Relaxed structures: P63/mmc Ti(0001) on P63/mmc Ti2AlN(0001)

1 cell of Ti(0001) on 1 of Ti2AlN(0001), with [1-210] along [11-20]; the film is strained by +1.5% and +1.5% in the plane and −0.9% along its normal. The learned potential PET-MAD placed the film on the substrate, for up to three pairs of terminations. DFT then relaxed up to 6 Å on each side of the interface, with the rest of the substrate held and the rest of the film rigid, and the same atoms of each slab alone.

The interface (Al2N2Ti9), relaxed in r2SCAN+rVV10:
13
Lattice="2.9751 0 0 -1.4876 2.5765 0 0 0 35.84" pbc="T T F"
Al 0.001 1.715 6.548
Ti 1.487 0.858 8.775
N 2.974 0.001 9.947
Ti -0.001 1.718 11.108
Al 1.488 0.859 13.314
Ti -0.002 1.719 15.542
N 2.971 0.002 16.693
Ti 1.481 0.862 17.885
Ti 0.043 1.683 20.265
Ti 1.533 0.823 22.544
Ti 0.037 1.687 24.808
Ti 1.526 0.828 27.146
Ti 0.031 1.679 29.296

The strained slab of P63/mmc Ti(0001) alone (Ti5), relaxed in r2SCAN+rVV10:
5
Lattice="2.9751 0 0 -1.4876 2.5765 0 0 0 22.4" pbc="T T F"
Ti 0.013 1.696 6.74
Ti 1.488 0.844 8.871
Ti 0.004 1.706 11.199
Ti 1.493 0.847 13.537
Ti -0.003 1.698 15.687

The interface (Al2N2Ti9), relaxed in r2SCAN+rVV10:
13
Lattice="2.9751 0 0 -1.4876 2.5765 0 0 0 35.84" pbc="T T F"
Ti 0.001 1.714 6.635
N 0 0.001 7.792
Ti 1.489 0.857 8.945
Al 0 1.718 11.166
Ti 1.485 0.86 13.388
N -1.485 2.575 14.563
Ti 0.007 1.714 15.717
Al 1.494 0.856 17.956
Ti 0.011 1.712 20.244
Ti -1.476 2.57 22.472
Ti 0.014 1.71 24.758
Ti -1.473 2.568 27.097
Ti 0.005 1.712 29.246
